Relaxed surfaces of Ni5Pt4 (C2/m)

Miller indices refer to the conventional cell with roughly a = 4.6 Å, b = 8.0 Å, c = 6.4 Å, beta = 89.3°. A slab's termination, or an adsorbate's site, needn't be the most stable one. Unless it was free, the lattice is the bulk crystal's, which may come from another functional.

A (001) slab (10 Ni and 8 Pt atoms, net moment 10.4 μB), relaxed in RPBE:
18
Lattice="4.6506 0 0 2.3253 4.0438 0 0 0 24.9567" pbc="T T F"
Pt 3.876 1.347 7.141
Pt 1.551 2.697 7.141
Ni 1.552 0 7.189
Ni 4.647 0 9.232
Ni 2.326 1.297 9.236
Ni 4.651 2.747 9.236
Ni 3.092 0 11.342
Pt 0.777 1.337 11.312
Pt 3.102 2.707 11.312
Ni 1.507 0 13.614
Pt 3.822 1.337 13.644
Pt 6.147 2.707 13.644
Ni 4.602 0 15.725
Ni 2.273 1.297 15.721
Ni 4.598 2.747 15.721
Ni 3.046 0 17.768
Pt 5.373 1.347 17.816
Pt 3.047 2.697 17.816

A (001) slab with O added as an adsorbate (30 Ni, 1 O and 24 Pt atoms, net moment 29.5 μB), relaxed in RPBE with the first 27 atoms held:
55
Lattice="6.9759 4.0438 0 -6.9759 4.0438 0 0 0 24.9567" pbc="T T F"
Pt -0.774 1.347 5.891
Pt -3.099 2.697 5.891
Pt 1.551 2.697 5.891
Ni -5.424 4.044 5.939
Ni -0.773 4.044 5.939
Ni 3.878 4.044 5.939
Pt -3.099 5.391 5.891
Pt 1.551 5.391 5.891
Pt -0.774 6.741 5.891
Ni -4.65 2.747 7.986
Ni 0.001 2.747 7.986
Ni 4.651 2.747 7.986
Ni -2.329 4.044 7.982
Ni 2.322 4.044 7.982
Ni 6.972 4.044 7.982
Ni -4.65 5.341 7.986
Ni 0.001 5.341 7.986
Ni 4.651 5.341 7.986
Pt 0.777 1.337 10.062
Pt -1.549 2.707 10.062
Pt 3.102 2.707 10.062
Ni -3.884 4.044 10.092
Ni 0.767 4.044 10.092
Ni 5.417 4.044 10.092
Pt -1.549 5.381 10.062
Pt 3.102 5.381 10.062
Pt 0.777 6.75 10.062
Pt -0.824 1.339 12.397
Pt -3.152 2.707 12.394
Pt 1.497 2.708 12.393
Ni -5.469 4.044 12.373
Ni -0.816 4.044 12.36
Ni 3.835 4.044 12.358
Pt -3.152 5.381 12.394
Pt 1.497 5.38 12.393
Pt -0.824 6.749 12.397
Ni -0.03 2.718 14.483
Ni 4.6 2.748 14.456
Ni -4.718 2.751 14.475
Ni -2.406 4.044 14.479
Ni 2.279 4.044 14.467
Ni 6.94 4.044 14.494
Ni -4.718 5.336 14.475
Ni 4.6 5.339 14.456
Ni -0.03 5.37 14.483
Pt -1.605 2.702 16.533
Ni 0.722 4.044 16.501
Ni 5.341 4.044 16.505
Pt -1.605 5.386 16.533
Pt 3.072 2.718 16.551
Ni -3.873 4.044 16.606
Pt 3.072 5.37 16.551
Pt 0.691 1.414 16.67
Pt 0.691 6.674 16.67
O -5.292 4.044 17.803

A (001) slab with O added as an adsorbate (30 Ni, 1 O and 24 Pt atoms, net moment 29.7 μB), relaxed in RPBE with the first 27 atoms held:
55
Lattice="6.9759 4.0438 0 -6.9759 4.0438 0 0 0 24.9567" pbc="T T F"
Pt -0.774 1.347 5.891
Pt -3.099 2.697 5.891
Pt 1.551 2.697 5.891
Ni -5.424 4.044 5.939
Ni -0.773 4.044 5.939
Ni 3.878 4.044 5.939
Pt -3.099 5.391 5.891
Pt 1.551 5.391 5.891
Pt -0.774 6.741 5.891
Ni -4.65 2.747 7.986
Ni 0.001 2.747 7.986
Ni 4.651 2.747 7.986
Ni -2.329 4.044 7.982
Ni 2.322 4.044 7.982
Ni 6.972 4.044 7.982
Ni -4.65 5.341 7.986
Ni 0.001 5.341 7.986
Ni 4.651 5.341 7.986
Pt 0.777 1.337 10.062
Pt -1.549 2.707 10.062
Pt 3.102 2.707 10.062
Ni -3.884 4.044 10.092
Ni 0.767 4.044 10.092
Ni 5.417 4.044 10.092
Pt -1.549 5.381 10.062
Pt 3.102 5.381 10.062
Pt 0.777 6.75 10.062
Pt -0.83 1.335 12.403
Pt -3.154 2.703 12.401
Pt 1.496 2.706 12.394
Ni -5.473 4.041 12.37
Ni -0.818 4.043 12.357
Ni 3.829 4.046 12.357
Pt -3.157 5.377 12.383
Pt 1.495 5.379 12.393
Pt -0.828 6.75 12.381
Ni 4.595 2.75 14.438
Ni -0.058 2.76 14.448
Ni -4.715 2.735 14.474
Ni -2.396 4.054 14.471
Ni 2.294 4.069 14.479
Ni -4.688 5.316 14.464
Ni 4.569 5.326 14.483
Ni -0.046 5.375 14.473
Ni -0.052 8.048 14.484
Pt 0.713 1.369 16.531
Pt -1.584 2.705 16.539
Pt 3.05 2.688 16.529
Ni 0.706 4.016 16.493
Ni 5.369 4.035 16.505
Pt -1.608 5.397 16.534
Ni -3.898 4.093 16.62
Pt 3.075 5.323 16.679
Pt 0.661 6.732 16.677
O -4.599 2.866 17.824
